Relaxed structures: P-3m1 Cs2PtC2(10-10) on P212121 As2O5(100)

5 cells of Cs2PtC2(10-10) on 2 of As2O5(100), with [1-21-6] along [011]; the film is strained by +3.4% and −3.2% in the plane and +0.5% along its normal. The learned potential PET-MAD placed the film on the substrate, for up to three pairs of terminations. DFT then relaxed up to 6 Å on each side of the interface, with the rest of the substrate held and the rest of the film rigid, and the same atoms of each slab alone.

The interface (64 As, 50 C, 50 Cs, 160 O and 25 Pt atoms), relaxed in r2SCAN+rVV10:
349
Lattice="8.477 8.6553 0 -8.477 8.6553 0 0 0 57.6" pbc="T T F"
O -1.017 2.212 6.587
O -1.017 10.867 6.587
O -4.126 9.823 7.533
O 4.351 9.823 7.533
O -6.885 9.891 7.482
O 1.593 9.891 7.482
O -6.589 8.498 7.682
O 1.888 8.498 7.682
As -0.155 1.661 7.821
As -0.155 10.317 7.821
As -2.916 5.019 7.854
As -2.916 13.674 7.854
O -4.193 12.564 8.45
O 4.284 12.564 8.45
O -0.463 8.764 8.547
O 8.014 8.764 8.547
O -3.506 6.494 8.808
O 4.971 6.494 8.808
As -4.002 10.846 8.759
As 4.475 10.846 8.759
O -1.595 4.634 8.929
O -1.595 13.29 8.929
O 0.086 2.736 9.154
As -7.449 7.979 9.181
As 1.028 7.979 9.181
O 0.086 11.391 9.154
O -6.197 6.628 9.435
O 2.28 6.628 9.435
O -2.397 10.742 9.42
O 6.08 10.742 9.42
O -0.153 6.819 9.766
O -0.153 15.474 9.766
O -5.177 10.807 10.041
O 3.3 10.807 10.041
As -1.333 3.337 10.145
As -4.595 6.777 10.056
As 3.882 6.777 10.056
As -1.333 11.992 10.145
O -4.367 8.427 10.404
O 4.11 8.427 10.404
O -7.048 9.053 10.425
O 1.429 9.053 10.425
O -0.047 4.377 11.02
O -0.047 13.032 11.02
O -2.7 3.91 11.19
O -2.701 12.565 11.19
As -0.275 6.02 11.272
As -5.506 9.556 11.294
As 2.971 9.556 11.294
As -0.275 14.675 11.272
O -0.953 2.022 11.371
O -4.457 5.786 11.414
O 4.021 5.786 11.414
O -0.953 10.678 11.371
O -1.886 6.431 11.629
O -1.885 15.087 11.629
O 1.916 2.174 12.098
O 1.916 10.83 12.098
O -4.03 10.095 12.212
O 4.447 10.095 12.212
O 0.958 6.446 12.316
O 0.958 15.101 12.316
As -2.955 5.154 12.429
As -2.955 13.81 12.429
As 0.282 1.867 12.491
As 0.282 10.522 12.491
O -5.79 8.304 12.568
O 2.687 8.304 12.568
O 0.039 0.206 12.77
O 0.039 8.861 12.77
O -4.2 12.777 13.254
O 4.277 12.777 13.254
O -1.555 4.696 13.463
O -1.555 13.351 13.463
O -3.315 6.545 13.639
O 5.162 6.545 13.639
As -7.186 7.803 13.581
As 1.29 7.803 13.581
As -3.958 11.111 13.553
As 4.519 11.111 13.553
O 0.182 2.88 13.823
O 0.183 11.535 13.823
O -2.326 10.832 13.972
O 6.151 10.832 13.972
O -6.151 6.505 14.369
O 2.326 6.505 14.369
O -0.182 7.207 14.519
O -0.182 15.863 14.519
O -5.162 10.872 14.703
O 3.315 10.872 14.703
As -1.29 3.476 14.761
As -4.519 6.784 14.789
As 3.958 6.784 14.789
As -1.291 12.131 14.761
O -6.922 9.024 14.879
O 1.555 9.024 14.879
O -4.277 8.449 15.088
O 4.2 8.449 15.088
O -0.039 4.534 15.571
O -0.039 13.189 15.571
O -2.683 3.959 15.78
O -2.683 12.614 15.78
As -0.28 6.199 15.87
As -5.529 9.507 15.899
As 2.948 9.507 15.899
As -0.28 14.855 15.87
O -0.924 2.111 15.956
O -0.924 10.766 15.956
O -4.421 5.776 16.14
O 4.056 5.776 16.14
O -1.912 6.478 16.29
O -1.912 15.134 16.29
O 1.912 2.151 16.687
O 1.912 10.806 16.687
O -4.056 10.103 16.837
O 4.421 10.103 16.837
O 0.924 6.438 17.021
O 0.924 15.094 17.021
As 0.28 1.872 17.107
As -2.948 5.18 17.078
As 0.28 10.527 17.107
As -2.948 13.835 17.078
O -5.794 8.287 17.197
O 2.683 8.287 17.197
O 0.039 0.206 17.406
O 0.039 8.861 17.406
O -4.2 12.777 17.889
O 4.277 12.777 17.889
O -1.555 4.696 18.098
O -1.555 13.351 18.098
As -7.186 7.803 18.216
As 1.29 7.803 18.216
As -3.958 11.111 18.188
As 4.519 11.111 18.188
O -3.315 6.545 18.274
O 5.162 6.545 18.274
O 0.182 2.88 18.458
O 0.183 11.535 18.458
O -2.326 10.832 18.608
O 6.151 10.832 18.608
O -6.151 6.505 19.005
O 2.326 6.505 19.005
O -0.182 7.207 19.154
O -0.182 15.863 19.154
O -5.162 10.872 19.338
O 3.315 10.872 19.338
As -1.29 3.476 19.396
As -4.519 6.784 19.424
As 3.958 6.784 19.424
As -1.291 12.131 19.396
O -6.922 9.024 19.514
O 1.555 9.024 19.514
O -4.277 8.449 19.723
O 4.2 8.449 19.723
O -0.044 4.535 20.2
O -0.06 13.204 20.198
O -2.655 3.934 20.443
As -0.291 6.192 20.487
As -5.534 9.492 20.541
As 2.941 9.488 20.541
O -2.658 12.599 20.469
As -0.321 14.862 20.491
O -0.888 2.123 20.617
O -0.881 10.782 20.591
O -4.429 5.711 20.708
O 4.04 5.739 20.751
O -1.915 6.462 20.896
O -1.951 15.144 20.901
O 1.922 10.786 21.334
O 1.915 2.125 21.358
O 4.41 10.048 21.502
O -4.074 10.067 21.529
O 0.895 6.399 21.645
As -2.972 5.196 21.698
O -5.809 8.201 21.728
As 0.295 10.491 21.736
As -2.972 13.86 21.728
O 0.837 15.051 21.67
As 0.29 1.825 21.761
O 2.667 8.244 21.806
O 0.045 8.848 22
O 0.045 0.179 22.053
O 4.291 12.721 22.479
O -4.103 12.72 22.609
O -1.579 4.761 22.784
O -3.386 6.548 22.822
As -7.152 7.739 22.822
As 1.275 7.743 22.835
As -3.717 11.055 22.84
As 4.652 11.09 22.793
O -1.48 13.511 22.756
O 5.091 6.536 22.914
O -2.083 10.883 23.073
O 6.267 10.858 23.147
O 0.251 2.744 23.203
O 0.335 11.431 23.168
O -6.089 6.439 23.478
O 2.335 6.481 23.614
O -0.147 7.306 23.825
As -0.931 12.402 23.948
As -1.105 3.609 23.998
O -6.686 9.092 23.964
O 0.006 15.962 23.961
As -4.505 6.403 24.105
O 1.63 9.062 24.07
As 3.943 6.556 24.178
O 3.674 10.81 24.162
O -4.586 10.707 24.283
O 0.184 4.736 24.601
O 0.437 13.361 24.592
O 4.204 8.216 24.679
O -4.234 8.012 24.789
O -4.29 5.168 25.117
As -5.434 9.29 25.125
As 2.955 9.453 25.101
As -0.171 6.311 25.27
O -1.65 11.956 25.349
O 4.168 5.514 25.403
As 0.323 14.94 25.355
O -1.612 3.12 25.475
O -1.688 6.521 25.866
O 1.7 15.404 26.138
O -1.078 15.033 26.218
O 1.077 6.705 26.279
Cs -0.861 9.378 26.269
Cs 6.676 9.119 26.395
Cs 2.036 3.981 26.714
Cs -2.613 13.22 27.545
Cs -4.145 6.307 27.599
Pt -6.767 8.666 29.712
C -4.839 9.308 29.698
C -3.608 9.715 29.694
Pt -1.67 10.368 29.739
C 0.258 11.012 29.733
C 1.489 11.415 29.73
C -0.228 16.671 29.723
C -3.112 4.022 29.824
C -1.887 4.45 29.807
Pt 0.049 5.102 29.823
C 1.975 5.754 29.821
C 3.197 6.185 29.821
Pt 5.115 6.901 29.849
C 7.025 7.594 29.784
Pt 3.433 12.044 29.803
Cs 1.005 14.172 31.104
Cs -2.242 7.271 31.238
Cs 2.671 8.93 31.188
Cs -0.681 2.013 31.301
Cs -4.111 12.364 31.348
Cs 1.262 5.577 33.041
Cs 6.363 7.313 33.032
Cs -5.556 9.001 32.976
Cs -0.378 10.804 32.993
Cs 4.639 12.502 33.023
C -1.282 1.855 34.672
Pt 0.67 2.499 34.677
C 2.616 3.148 34.682
C -4.166 6.61 34.682
C -2.978 7.048 34.672
Pt -1.026 7.692 34.677
C 0.92 8.341 34.682
C 2.109 8.78 34.672
Pt 4.061 9.423 34.677
C 6.006 10.072 34.682
C -4.673 12.242 34.672
Pt -2.721 12.885 34.677
C -0.775 13.534 34.682
C 0.413 13.973 34.672
Pt 2.365 14.616 34.677
Cs -1.568 4.631 36.33
Cs 3.519 6.362 36.33
Cs -3.263 9.824 36.33
Cs 1.823 11.555 36.33
Cs 0.128 16.748 36.33
Cs 2.048 2.969 37.931
Cs -4.734 6.431 37.931
Cs 0.353 8.162 37.931
Cs 5.439 9.894 37.931
Cs -1.343 13.356 37.931
C -3.318 4.013 39.591
C -2.13 4.452 39.582
Pt -0.178 5.095 39.586
C 1.768 5.744 39.591
C 2.956 6.183 39.582
Pt 4.908 6.826 39.586
C 6.854 7.475 39.591
Pt -6.96 8.557 39.586
C -5.014 9.206 39.591
C -3.825 9.645 39.582
Pt -1.873 10.288 39.586
C 0.073 10.938 39.591
C 1.261 11.376 39.582
Pt 3.213 12.02 39.586
C -0.434 16.569 39.582
Cs -0.72 2.034 41.24
Cs -2.415 7.227 41.24
Cs 2.671 8.958 41.24
Cs -4.111 12.421 41.24
Cs 0.975 14.152 41.24
Cs 1.2 5.566 42.84
Cs 6.287 7.297 42.84
Cs -5.581 9.028 42.84
Cs -0.495 10.759 42.84
Cs 4.591 12.49 42.84
C -1.282 1.855 44.491
Pt 0.67 2.499 44.496
C 2.616 3.148 44.501
C -4.166 6.61 44.501
C -2.978 7.048 44.491
Pt -1.026 7.692 44.496
C 0.92 8.341 44.501
C 2.109 8.78 44.491
Pt 4.061 9.423 44.496
C 6.006 10.072 44.501
C -4.673 12.242 44.491
Pt -2.721 12.885 44.496
C -0.775 13.534 44.501
C 0.413 13.973 44.491
Pt 2.365 14.616 44.496
Cs -1.568 4.631 46.149
Cs 3.519 6.362 46.149
Cs -3.263 9.824 46.149
Cs 1.823 11.555 46.149
Cs 0.128 16.748 46.149
Cs 1.981 2.97 47.694
Cs -4.801 6.432 47.694
Cs 0.286 8.163 47.694
Cs 5.372 9.894 47.694
Cs -1.41 13.356 47.694
C -3.297 4.059 49.39
C -2.089 4.468 49.363
Pt -0.144 5.127 49.395
C 1.789 5.79 49.39
C 2.997 6.199 49.363
Pt 4.942 6.858 49.395
C 6.875 7.521 49.39
Pt -6.926 8.589 49.395
C -4.993 9.252 49.39
C -3.785 9.662 49.363
Pt -1.84 10.32 49.395
C 0.094 10.984 49.39
C 1.301 11.393 49.363
Pt 3.247 12.051 49.395
C -0.394 16.586 49.363
Cs -0.944 1.978 50.979
Cs -2.639 7.171 50.979
Cs 2.447 8.902 50.979
Cs -4.334 12.364 50.979
Cs 0.752 14.095 50.979

The strained slab of P-3m1 Cs2PtC2(10-10) alone (50 C, 50 Cs and 25 Pt atoms), relaxed in r2SCAN+rVV10:
125
Lattice="8.477 8.6553 0 -8.477 8.6553 0 0 0 35.84" pbc="T T F"
Cs 2.291 2.974 6.547
Cs -4.491 6.436 6.547
Cs 0.594 8.166 6.547
Cs 5.681 9.898 6.547
Cs -1.1 13.36 6.547
C -3.318 3.951 8.117
C -2.11 4.364 8.087
Pt -0.173 5.024 8.1
C 1.769 5.682 8.118
C 2.976 6.095 8.086
Pt 4.914 6.755 8.101
C 6.855 7.413 8.117
Pt -6.954 8.486 8.101
C -5.013 9.144 8.118
C -3.805 9.557 8.088
Pt -1.868 10.217 8.1
C 0.073 10.875 8.118
C 1.281 11.288 8.086
Pt 3.218 11.948 8.1
C -0.414 16.482 8.087
Cs -0.585 2.009 9.807
Cs -2.281 7.202 9.807
Cs 2.806 8.933 9.806
Cs -3.975 12.395 9.807
Cs 1.111 14.127 9.807
Cs 1.266 5.552 11.364
Cs 6.352 7.283 11.364
Cs -5.516 9.014 11.364
Cs -0.43 10.745 11.364
Cs 4.656 12.476 11.364
C -1.234 1.855 13.024
Pt 0.718 2.499 13.028
C 2.664 3.148 13.033
C -4.118 6.61 13.033
C -2.929 7.048 13.024
Pt -0.977 7.692 13.028
C 0.968 8.341 13.033
C 2.157 8.78 13.024
Pt 4.109 9.423 13.028
C 6.055 10.072 13.033
C -4.625 12.242 13.024
Pt -2.673 12.885 13.028
C -0.727 13.534 13.033
C 0.462 13.973 13.024
Pt 2.413 14.616 13.028
Cs -1.519 4.631 14.681
Cs 3.567 6.362 14.681
Cs -3.215 9.824 14.681
Cs 1.872 11.555 14.681
Cs 0.176 16.748 14.681
Cs 2.096 2.969 16.282
Cs -4.685 6.431 16.282
Cs 0.401 8.162 16.282
Cs 5.487 9.894 16.282
Cs -1.294 13.356 16.282
C -3.27 4.013 17.942
C -2.082 4.452 17.933
Pt -0.13 5.095 17.938
C 1.816 5.744 17.942
C 3.005 6.183 17.933
Pt 4.957 6.826 17.938
C 6.902 7.475 17.942
Pt -6.911 8.557 17.938
C -4.965 9.206 17.942
C -3.777 9.645 17.933
Pt -1.825 10.288 17.938
C 0.121 10.938 17.942
C 1.309 11.376 17.933
Pt 3.261 12.02 17.938
C -0.386 16.569 17.933
Cs -0.672 2.034 19.591
Cs -2.367 7.227 19.591
Cs 2.719 8.958 19.591
Cs -4.062 12.421 19.591
Cs 1.024 14.152 19.591
Cs 1.249 5.566 21.191
Cs 6.335 7.297 21.191
Cs -5.533 9.028 21.191
Cs -0.447 10.759 21.191
Cs 4.639 12.49 21.191
C -1.234 1.855 22.843
Pt 0.718 2.499 22.847
C -2.929 7.048 22.843
Pt -0.977 7.692 22.847
C 2.157 8.78 22.843
Pt 4.109 9.423 22.847
C -4.625 12.242 22.843
Pt -2.673 12.885 22.847
C 0.462 13.973 22.843
Pt 2.413 14.616 22.847
C 2.664 3.148 22.852
C -4.118 6.61 22.852
C 0.968 8.341 22.852
C 6.055 10.072 22.852
C -0.727 13.534 22.852
Cs -1.519 4.631 24.5
Cs 3.567 6.362 24.5
Cs -3.215 9.824 24.5
Cs 1.872 11.555 24.5
Cs 0.176 16.748 24.5
Cs 2.029 2.97 26.046
Cs -4.752 6.432 26.046
Cs 0.334 8.163 26.046
Cs 5.42 9.894 26.046
Cs -1.361 13.356 26.046
C -3.249 4.059 27.742
C -2.041 4.468 27.715
Pt -0.096 5.127 27.746
C 1.837 5.79 27.742
C 3.045 6.199 27.715
Pt 4.99 6.858 27.746
C 6.923 7.521 27.742
Pt -6.878 8.589 27.746
C -4.944 9.252 27.742
C -3.737 9.662 27.715
Pt -1.791 10.32 27.746
C 0.142 10.984 27.742
C 1.35 11.393 27.715
Pt 3.295 12.051 27.746
C -0.346 16.586 27.715
Cs -0.895 1.978 29.33
Cs -2.591 7.171 29.33
Cs 2.495 8.902 29.33
Cs -4.286 12.364 29.33
Cs 0.8 14.095 29.33

The interface (64 As, 50 C, 50 Cs, 160 O and 25 Pt atoms), relaxed in r2SCAN+rVV10:
349
Lattice="8.477 8.6553 0 -8.477 8.6553 0 0 0 57.6" pbc="T T F"
O -1.042 2.002 6.812
O -1.042 10.658 6.812
As -5.643 9.401 7.008
As 2.834 9.401 7.008
O 1.712 1.996 7.611
O 1.712 10.651 7.611
O -4.175 10.055 7.845
O 4.303 10.055 7.845
As 0.009 1.765 7.996
As 0.009 10.421 7.996
O -6.032 8.08 8.152
O 2.445 8.08 8.152
O 0.004 0.091 8.505
O 0.004 8.746 8.505
O -3.538 3.959 8.995
O -2.105 4.115 8.97
O -3.538 12.614 8.995
O -2.105 12.77 8.97
O -3.441 6.598 9.094
O 5.036 6.598 9.094
As -3.872 10.896 9.291
As 4.605 10.896 9.291
O 0.029 2.788 9.381
O 0.029 11.443 9.381
As -7.207 7.916 9.468
As 1.27 7.916 9.468
O -2.379 10.422 9.902
O 6.098 10.422 9.902
O -6.195 6.561 10.085
O 2.282 6.561 10.085
O -0.157 7.013 10.068
O -0.157 15.668 10.068
As -4.449 6.773 10.326
As 4.028 6.773 10.326
O -5.192 10.881 10.335
O 3.285 10.881 10.335
As -1.368 3.267 10.456
As -1.368 11.922 10.456
O -4.384 8.481 10.726
O 4.093 8.481 10.726
O -6.995 9.122 10.658
O 1.482 9.122 10.658
O -0.095 4.468 11.09
O -0.095 13.123 11.09
O -2.675 3.841 11.545
As -0.272 6.095 11.513
O -2.674 12.496 11.545
As -0.272 14.751 11.513
As -5.504 9.523 11.626
As 2.973 9.523 11.626
O -0.858 2.04 11.671
O -0.858 10.696 11.671
O -4.373 5.807 11.753
O 4.104 5.807 11.753
O -1.882 6.437 11.927
O -1.882 15.093 11.927
O 1.949 2.167 12.424
O 1.949 10.822 12.424
O -4.035 10.099 12.529
O 4.442 10.099 12.529
As -2.956 5.169 12.736
O 0.915 6.415 12.65
As -2.956 13.825 12.736
O 0.916 15.071 12.65
As 0.323 1.861 12.833
As 0.323 10.516 12.833
O -5.802 8.29 12.892
O 2.675 8.29 12.892
O 0.039 0.206 13.093
O 0.039 8.861 13.093
O -4.2 12.777 13.576
O 4.277 12.777 13.576
O -1.555 4.696 13.785
O -1.555 13.351 13.785
As -7.186 7.803 13.903
As 1.29 7.803 13.903
As -3.958 11.111 13.875
As 4.519 11.111 13.875
O -3.315 6.545 13.961
O 5.162 6.545 13.961
O 0.182 2.88 14.145
O 0.183 11.535 14.145
O -2.326 10.832 14.295
O 6.151 10.832 14.295
O -6.151 6.505 14.692
O 2.326 6.505 14.692
O -0.182 7.207 14.842
O -0.182 15.863 14.842
O -5.162 10.872 15.025
O 3.315 10.872 15.025
As -1.29 3.476 15.083
As -4.519 6.784 15.112
As 3.958 6.784 15.112
As -1.291 12.131 15.083
O -6.922 9.024 15.201
O 1.555 9.024 15.201
O -4.277 8.449 15.41
O 4.2 8.449 15.41
O -0.039 4.534 15.894
O -0.039 13.189 15.894
O -2.683 3.959 16.103
O -2.683 12.614 16.103
As -0.28 6.199 16.193
As -5.529 9.507 16.221
As 2.948 9.507 16.221
As -0.28 14.855 16.193
O -0.924 2.111 16.279
O -0.924 10.766 16.279
O -4.421 5.776 16.462
O 4.056 5.776 16.462
O -1.912 6.478 16.612
O -1.912 15.134 16.612
O 1.912 2.151 17.009
O 1.912 10.806 17.009
O -4.056 10.103 17.159
O 4.421 10.103 17.159
O 0.924 6.438 17.343
O 0.924 15.094 17.343
As 0.28 1.872 17.429
As -2.948 5.18 17.401
As 0.28 10.527 17.429
As -2.948 13.835 17.401
O -5.794 8.287 17.519
O 2.683 8.287 17.519
O 0.039 0.206 17.728
O 0.039 8.861 17.728
O -4.2 12.777 18.211
O 4.277 12.777 18.211
O -1.555 4.696 18.42
O -1.555 13.351 18.42
As -7.186 7.803 18.539
As 1.29 7.803 18.539
As -3.958 11.111 18.51
As 4.519 11.111 18.51
O -3.315 6.545 18.596
O 5.162 6.545 18.596
O 0.182 2.88 18.78
O 0.183 11.535 18.78
O -2.326 10.832 18.93
O 6.151 10.832 18.93
O -6.151 6.505 19.327
O 2.326 6.505 19.327
O -0.182 7.207 19.477
O -0.182 15.863 19.477
As -1.29 3.476 19.718
As -4.519 6.784 19.747
As 3.958 6.784 19.747
O -5.162 10.872 19.661
O 3.315 10.872 19.661
As -1.291 12.131 19.718
O -6.922 9.024 19.837
O 1.555 9.024 19.837
O -4.277 8.449 20.046
O 4.2 8.449 20.046
O -0.062 4.543 20.529
O -0.059 13.209 20.526
O -2.675 3.944 20.748
As -0.292 6.209 20.827
O -2.663 12.613 20.757
As -0.286 14.871 20.84
O -0.919 2.128 20.939
As -5.519 9.472 20.88
As 2.951 9.47 20.882
O -0.899 10.783 20.928
O -4.46 5.738 21.059
O 4.028 5.747 21.069
O -1.941 6.475 21.203
O -1.932 15.149 21.235
O 1.887 2.082 21.684
O 1.882 10.726 21.68
O -4.053 10.101 21.782
O 4.379 10.101 21.849
As 0.272 1.674 22.008
As -3.006 5.2 21.979
O 0.87 6.352 22.028
As 0.267 10.341 22.035
As -2.997 13.867 22.005
O 0.905 15.024 22.018
O -5.794 8.199 22.104
O 2.67 8.157 22.057
O -0.033 0.047 22.251
O -0.054 8.708 22.259
O -4.101 12.724 22.872
O 4.351 12.759 22.867
O -1.531 4.809 23.033
O -1.504 13.467 23.03
O -3.344 6.536 23.21
As -7.159 7.747 23.231
As 1.325 7.74 23.202
As -3.867 11.041 23.172
As 4.507 11.076 23.232
O 5.104 6.497 23.265
O -2.133 10.864 23.33
O 6.252 10.864 23.395
O 0.192 2.574 23.501
O 0.251 11.288 23.505
O 2.358 6.345 23.949
As -1.181 3.514 24.048
O -6.104 6.349 23.98
As -1.139 12.186 24.063
O -0.194 7.032 24.218
O -0.265 15.693 24.153
O 1.518 8.944 24.326
O -6.985 8.899 24.413
As -4.488 6.591 24.467
As 3.948 6.559 24.529
O -4.569 10.609 24.554
O 3.761 10.775 24.627
O 0.134 4.368 24.986
O 0.118 13.07 25.064
O -4.216 5.15 25.471
O 4.128 5.084 25.494
As -0.001 6.004 25.534
O -4.201 7.846 25.464
O 4.246 7.84 25.482
O -2.135 12.044 25.522
As -0.205 14.703 25.504
O -2.101 3.403 25.573
Cs -1.734 9.094 25.909
O -1.922 14.697 25.94
O -1.698 6.056 26.1
Cs 6.705 9.084 26.089
Cs 1.912 2.316 26.265
As -2.831 4.742 26.516
As -2.935 13.345 26.505
O 1.006 6.321 26.763
Cs 2.377 9.669 26.782
O 0.584 15.24 26.816
Cs -5.454 6.897 27.876
Pt 0.038 1.991 29.546
C -1.89 2.612 29.512
C 4.955 6.245 29.494
C 3.732 6.679 29.479
Pt 1.806 7.335 29.514
C -0.114 8.004 29.523
C -1.343 8.412 29.517
C 5.361 11.68 29.512
C 1.51 13.024 29.546
C 0.296 13.479 29.514
Pt -1.627 14.183 29.504
Pt -3.272 9.051 29.566
C -5.227 9.679 29.584
C -6.471 10.03 29.568
Pt 3.428 12.346 29.552
Cs 2.415 4.192 30.84
Cs -2.41 5.785 30.853
Cs 4.173 9.307 31.113
Cs -0.946 11.097 31.06
Cs 0.597 16.263 31.051
Cs -1.135 2.487 32.775
Cs 5.57 5.942 32.753
Cs 0.535 7.706 32.763
Cs -4.57 9.421 32.77
Cs 2.259 12.885 32.77
C 3.084 3.966 34.428
Pt 1.132 4.609 34.433
C -0.814 5.258 34.437
C -2.002 5.697 34.428
Pt -3.954 6.34 34.433
C -5.9 6.989 34.437
C -7.088 7.428 34.428
C 5.968 8.721 34.437
C 4.78 9.159 34.428
Pt 2.828 9.803 34.433
C 0.882 10.452 34.437
C -0.307 10.89 34.428
Pt -2.258 11.534 34.433
C -4.204 12.183 34.437
Pt -0.563 16.727 34.433
Cs 3.37 6.742 36.086
Cs -1.717 8.473 36.086
Cs -6.803 10.204 36.086
Cs 5.065 11.935 36.086
Cs -0.021 13.666 36.086
Cs -0.246 5.08 37.687
Cs -5.332 6.811 37.687
Cs 6.536 8.542 37.687
Cs 1.449 10.273 37.687
Cs -3.637 12.004 37.687
Pt 0.285 2.013 39.342
C -1.661 2.662 39.347
C -2.85 3.1 39.338
C 5.12 6.124 39.347
C 3.932 6.563 39.338
Pt 1.98 7.206 39.342
C 0.034 7.855 39.347
C -1.154 8.294 39.338
Pt -3.106 8.937 39.342
C -5.052 9.586 39.347
C -6.241 10.025 39.338
Pt 3.675 12.399 39.342
C 1.73 13.048 39.347
C 0.541 13.487 39.338
Pt -1.411 14.13 39.342
Cs 2.522 4.145 40.996
Cs -2.564 5.876 40.996
Cs 4.217 9.338 40.996
Cs -0.869 11.069 40.996
Cs 0.827 16.262 40.996
Cs -1.094 2.483 42.596
Cs 5.688 5.946 42.596
Cs 0.602 7.677 42.596
Cs -4.484 9.408 42.596
Cs 2.297 12.87 42.596
C 3.084 3.966 44.247
C -2.002 5.697 44.247
C -7.088 7.428 44.247
C 4.78 9.159 44.247
C -0.307 10.89 44.247
Pt 1.132 4.609 44.252
C -0.814 5.258 44.256
Pt -3.954 6.34 44.252
C -5.9 6.989 44.256
C 5.968 8.721 44.256
Pt 2.828 9.803 44.252
C 0.882 10.452 44.256
Pt -2.258 11.534 44.252
C -4.204 12.183 44.256
Pt -0.563 16.727 44.252
Cs 3.37 6.742 45.905
Cs -1.717 8.473 45.905
Cs -6.803 10.204 45.905
Cs 5.065 11.935 45.905
Cs -0.021 13.666 45.905
Cs -0.179 5.08 47.45
Cs -5.265 6.811 47.45
Cs 6.603 8.542 47.45
Cs 1.517 10.274 47.45
Cs -3.57 12.005 47.45
C -1.682 2.708 49.146
C -2.89 3.117 49.119
C 5.099 6.17 49.146
C 3.892 6.579 49.119
C 0.013 7.901 49.146
C -1.195 8.31 49.119
C -5.073 9.632 49.146
C -6.281 10.041 49.119
C 1.708 13.094 49.146
C 0.501 13.503 49.119
Pt 0.251 2.044 49.15
Pt 1.946 7.237 49.15
Pt -3.14 8.969 49.15
Pt 3.642 12.431 49.15
Pt -1.445 14.162 49.15
Cs 2.746 4.088 50.735
Cs -2.341 5.819 50.735
Cs 4.441 9.282 50.735
Cs -0.645 11.013 50.735
Cs 1.05 16.206 50.735
